Relaxed structures: RaPdO2

In RaPdO2, one O atom in 16 was replaced by N, P or Se. All runs used one cell of 32 atoms, in which the atoms and the lattice relaxed.

N substituting for O in RaPdO2 (Cmcm), 1 in 16, spin-polarized, relaxed in HSE06:
32
Lattice="-5.9953 0.0132 -5.3455 5.9953 -0.0132 -5.3455 0.0217 -9.3529 -5.3455" pbc="T T T"
Pd 0.023 -9.348 -13.359
N 1.263 -8.675 -12.027
O -1.352 -8.561 -12.027
Ra -0.009 -6.063 -12.027
Pd -5.969 -9.336 -10.691
Pd 0.023 -9.348 -10.696
Ra -2.966 -7.915 -9.434
O -4.32 -5.416 -9.358
O -1.646 -5.419 -9.362
O 1.675 -5.429 -9.352
O -1.361 -0.776 -9.409
O 1.337 -0.747 -9.358
Ra 3.03 -7.928 -9.275
O 4.349 -5.432 -9.347
Ra 0.017 -3.226 -9.299
Pd 0.027 -9.349 -8.018
Pd -2.983 -4.673 -8.02
Pd 3.009 -4.679 -8.019
O -1.302 -8.592 -6.682
O 1.374 -8.589 -6.682
Ra 0.001 -6.129 -6.682
O -4.317 -3.921 -6.682
O -1.645 -3.92 -6.682
O 1.673 -3.925 -6.682
O 4.35 -3.928 -6.682
Ra 3.1 -1.468 -6.682
Ra -3.005 -1.444 -6.682
Pd -2.983 -4.673 -5.343
Pd 3.009 -4.679 -5.345
Ra 0.017 -3.226 -4.065
O -1.361 -0.776 -3.955
O 1.337 -0.747 -4.006

N substituting for O in RaPdO2 (Cmcm), 1 in 16, spin-polarized, relaxed in PBEsol:
32
Lattice="-5.8868 0.0112 -5.1925 5.8868 -0.0112 -5.1925 0.018 -9.443 -5.1925" pbc="T T T"
Pd 0.031 -9.435 -12.977
N 1.317 -8.704 -11.683
O -1.338 -8.586 -11.683
Ra 0.002 -6.173 -11.683
Pd 0.031 -9.435 -10.389
Pd -2.931 -4.728 -10.382
O -1.387 -0.851 -9.167
Ra 2.962 -8.017 -9.129
O -4.273 -5.515 -9.082
O -1.595 -5.523 -9.071
O 1.613 -5.526 -9.092
O 4.292 -5.534 -9.103
Ra 0.005 -3.251 -9.083
O 1.337 -0.811 -9.112
Ra -2.925 -8.006 -9.045
Pd 0.017 -9.437 -7.788
Pd -2.936 -4.699 -7.786
Pd 2.956 -4.74 -7.791
O -1.315 -8.612 -6.491
O 1.362 -8.622 -6.491
Ra 0.017 -6.168 -6.491
O -4.272 -3.88 -6.491
O -1.589 -3.893 -6.491
O 1.62 -3.931 -6.491
O 4.301 -3.945 -6.491
Ra 3.014 -1.479 -6.491
Ra -2.916 -1.413 -6.491
Pd 0.017 -9.437 -5.193
Pd -2.936 -4.699 -5.195
Ra 0.005 -3.251 -3.898
O 1.337 -0.811 -3.869
O -1.387 -0.851 -3.815

N substituting for O in RaPdO2 (Cmcm), 1 in 16, spin-polarized, relaxed in r2SCAN:
32
Lattice="-5.9651 0.0148 -5.303 5.9651 -0.0148 -5.303 0.024 -9.4638 -5.303" pbc="T T T"
Pd 0.036 -9.455 -13.252
N 1.28 -8.768 -11.932
O -1.362 -8.625 -11.932
Ra -0.007 -6.149 -11.932
Pd 0.036 -9.455 -10.611
Pd -2.969 -4.728 -10.605
Ra -2.946 -8.006 -9.317
O -4.316 -5.505 -9.281
O -1.618 -5.508 -9.28
O 1.649 -5.52 -9.279
O 4.347 -5.523 -9.28
Ra 0.017 -3.265 -9.255
O -1.373 -0.813 -9.325
O 1.351 -0.78 -9.296
Ra 3.019 -8.021 -9.243
Pd 0.021 -9.458 -7.954
Pd -2.968 -4.72 -7.955
Pd 2.996 -4.742 -7.956
O -1.328 -8.668 -6.629
O 1.374 -8.668 -6.629
Ra 0.009 -6.193 -6.629
O 1.651 -3.955 -6.629
O 4.355 -3.96 -6.629
O -4.316 -3.931 -6.629
O -1.618 -3.934 -6.629
Ra 3.077 -1.504 -6.629
Ra -2.977 -1.442 -6.629
Pd 0.021 -9.458 -5.303
Pd -2.968 -4.72 -5.303
Ra 0.017 -3.265 -4.002
O 1.351 -0.78 -3.962
O -1.373 -0.813 -3.933

P substituting for O in RaPdO2 (Cmcm), 1 in 16, spin-polarized, relaxed in HSE06:
32
Lattice="-6.0527 0.0958 -5.4122 6.0527 -0.0958 -5.4122 0.1572 -9.4297 -5.4122" pbc="T T T"
Pd 0.186 -9.41 -13.571
O -1.16 -8.656 -12.177
P 1.681 -8.493 -12.177
Ra -0.024 -5.904 -12.177
Pd 0.186 -9.41 -10.784
Pd 3.091 -4.768 -10.817
Ra -2.846 -7.957 -9.753
O -1.377 -0.806 -9.563
O 1.734 -5.461 -9.482
O -4.319 -5.365 -9.46
O -1.651 -5.401 -9.508
O 1.338 -0.77 -9.503
O 4.401 -5.497 -9.434
Ra 3.206 -8.053 -9.189
Ra 0.052 -3.247 -9.163
Pd 3.039 -4.758 -8.119
Pd -2.961 -4.672 -8.126
O -1.124 -8.71 -6.765
O 1.546 -8.701 -6.765
Ra 0.007 -6.269 -6.765
O -1.591 -3.955 -6.765
O 1.688 -4.023 -6.765
O 4.37 -4.031 -6.765
O -4.26 -3.91 -6.765
Ra 3.335 -1.618 -6.765
Ra -3.067 -1.476 -6.765
Pd 3.039 -4.758 -5.411
Pd -6.036 0.06 -5.422
Ra 0.052 -3.247 -4.368
O -1.377 -0.806 -3.967
O 1.338 -0.77 -4.028
Pd 0.017 -0.036 -2.696

P substituting for O in RaPdO2 (Cmcm), 1 in 16, spin-polarized, relaxed in PBEsol:
32
Lattice="-5.9495 0.0989 -5.274 5.9495 -0.0989 -5.274 0.1582 -9.5045 -5.274" pbc="T T T"
Pd 0.185 -9.485 -13.217
O -1.168 -8.668 -11.866
P 1.718 -8.529 -11.866
Ra -0.022 -5.998 -11.866
Pd 0.185 -9.485 -10.516
Pd 3.03 -4.8 -10.542
Ra -2.798 -8.019 -9.483
O -1.596 -5.492 -9.251
O -1.39 -0.869 -9.338
O 1.341 -0.823 -9.261
O 1.678 -5.558 -9.235
O 4.354 -5.591 -9.208
O -4.272 -5.459 -9.224
Ra 3.152 -8.118 -8.976
Ra 0.049 -3.27 -8.994
Pd 2.995 -4.8 -7.912
Pd -2.92 -4.702 -7.917
O -1.116 -8.73 -6.592
O 1.548 -8.724 -6.592
Ra 0.019 -6.28 -6.592
O 1.644 -4.011 -6.592
O 4.333 -4.028 -6.592
O -4.223 -3.884 -6.592
O -1.549 -3.93 -6.592
Ra 3.247 -1.621 -6.592
Ra -2.976 -1.467 -6.592
Pd 2.995 -4.8 -5.272
Pd -5.932 0.065 -5.281
Ra 0.049 -3.27 -4.191
O 1.341 -0.823 -3.924
O -1.39 -0.869 -3.847
Pd 0.018 -0.034 -2.63

P substituting for O in RaPdO2 (Cmcm), 1 in 16, spin-polarized, relaxed in r2SCAN:
32
Lattice="-6.0134 0.0973 -5.3675 6.0134 -0.0973 -5.3675 0.1567 -9.5475 -5.3675" pbc="T T T"
Pd 0.199 -9.524 -13.457
O -1.176 -8.729 -12.077
P 1.687 -8.59 -12.077
Ra -0.027 -6.002 -12.077
Pd 0.199 -9.524 -10.697
Pd 3.064 -4.826 -10.729
Pd 0.009 -0.033 -10.744
Ra -2.819 -8.049 -9.68
O -1.387 -0.846 -9.474
O 1.702 -5.567 -9.399
O 4.395 -5.594 -9.363
O -4.311 -5.469 -9.387
O -1.618 -5.497 -9.423
O 1.354 -0.804 -9.435
Ra 3.195 -8.146 -9.106
Ra 0.052 -3.285 -9.138
Pd 3.024 -4.822 -8.053
Pd -2.949 -4.729 -8.057
O -1.146 -8.793 -6.709
O 1.546 -8.78 -6.709
Ra 0.009 -6.326 -6.709
O 4.372 -4.056 -6.709
O -1.571 -3.97 -6.709
O 1.664 -4.048 -6.709
O -4.263 -3.929 -6.709
Ra 3.29 -1.643 -6.709
Ra -3.025 -1.485 -6.709
Pd 3.024 -4.822 -5.366
Ra 0.052 -3.285 -4.281
O 1.354 -0.804 -3.984
O -1.387 -0.846 -3.945
Pd 0.009 -0.033 -2.675

Se substituting for O in RaPdO2 (Cmcm), 1 in 16, relaxed in HSE06:
32
Lattice="-6.0809 0.1309 -5.417 6.0809 -0.1309 -5.417 0.2143 -9.4447 -5.417" pbc="T T T"
Pd 0.22 -9.433 -13.56
O -1.119 -8.714 -12.188
Se 1.914 -8.328 -12.188
Ra -0.058 -5.891 -12.188
Pd 0.22 -9.433 -10.817
Pd 3.113 -4.819 -10.819
Ra -2.827 -7.948 -9.801
O 1.748 -5.473 -9.466
O -1.661 -5.393 -9.54
O -4.333 -5.342 -9.494
O -1.335 -0.764 -9.511
O 4.42 -5.524 -9.42
O 1.343 -0.786 -9.446
Ra 3.254 -8.079 -9.158
Ra 0.061 -3.266 -9.169
Pd 3.057 -4.753 -8.119
Pd -2.968 -4.688 -8.141
O -0.992 -8.761 -6.771
O 1.649 -8.789 -6.771
Ra 0.054 -6.285 -6.771
O -1.586 -4.002 -6.771
O 1.697 -4.016 -6.771
O 4.381 -4.012 -6.771
O -4.258 -3.93 -6.771
Ra 3.314 -1.599 -6.771
Ra -3.046 -1.513 -6.771
Pd 3.057 -4.753 -5.423
Pd -6.021 0.064 -5.413
Ra 0.061 -3.266 -4.374
O 1.343 -0.786 -4.096
O -1.335 -0.764 -4.032
Pd 0.06 -0.067 -2.713

Se substituting for O in RaPdO2 (Cmcm), 1 in 16, relaxed in PBEsol:
32
Lattice="-5.953 0.1281 -5.3455 5.953 -0.1281 -5.3455 0.2049 -9.4667 -5.3455" pbc="T T T"
Pd 0.215 -9.452 -13.374
O -1.118 -8.695 -12.027
Se 1.906 -8.31 -12.027
Ra -0.081 -5.931 -12.027
Pd 0.215 -9.452 -10.681
Pd 3.04 -4.835 -10.678
Ra -2.768 -7.965 -9.694
O -4.267 -5.409 -9.372
O -1.602 -5.444 -9.415
O -1.333 -0.8 -9.389
O 4.351 -5.572 -9.294
O 1.686 -5.538 -9.338
O 1.35 -0.818 -9.308
Ra 0.057 -3.268 -9.072
Ra 3.185 -8.093 -9.015
Pd 2.989 -4.761 -8.011
Pd -2.914 -4.707 -8.032
O -0.998 -8.757 -6.682
O 1.637 -8.766 -6.682
Ra 0.047 -6.284 -6.682
O -1.538 -3.972 -6.682
O 1.63 -3.986 -6.682
O 4.314 -3.978 -6.682
O -4.205 -3.916 -6.682
Ra 3.213 -1.593 -6.682
Ra -2.969 -1.511 -6.682
Pd 2.989 -4.761 -5.353
Pd -5.888 0.06 -5.338
Ra 0.057 -3.268 -4.291
O 1.35 -0.818 -4.056
O -1.333 -0.8 -3.974
Pd 0.065 -0.068 -2.68

Se substituting for O in RaPdO2 (Cmcm), 1 in 16, relaxed in r2SCAN:
32
Lattice="-6.0407 0.1281 -5.3735 6.0407 -0.1281 -5.3735 0.2061 -9.5566 -5.3735" pbc="T T T"
Pd 0.216 -9.549 -13.447
O -1.135 -8.795 -12.09
Se 1.914 -8.405 -12.09
Ra -0.077 -5.988 -12.09
Pd 0.216 -9.549 -10.734
Pd 3.079 -4.875 -10.733
Ra -2.802 -8.039 -9.738
O -1.631 -5.486 -9.457
O 1.715 -5.577 -9.381
O 4.41 -5.614 -9.35
O -4.326 -5.449 -9.426
O -1.347 -0.804 -9.435
O 1.364 -0.819 -9.366
Ra 0.059 -3.3 -9.152
Ra 3.238 -8.167 -9.069
Pd 3.037 -4.806 -8.054
Pd -2.961 -4.747 -8.074
O 1.65 -8.854 -6.717
O -1.009 -8.844 -6.717
Ra 0.044 -6.337 -6.717
O -4.271 -3.955 -6.717
O -1.573 -4.016 -6.717
O 1.666 -4.035 -6.717
O 4.38 -4.022 -6.717
Ra 3.261 -1.611 -6.717
Ra -3.014 -1.53 -6.717
Pd 3.037 -4.806 -5.38
Pd -5.98 0.063 -5.369
Ra 0.059 -3.3 -4.282
O 1.364 -0.819 -4.067
O -1.347 -0.804 -3.999
Pd 0.061 -0.065 -2.692
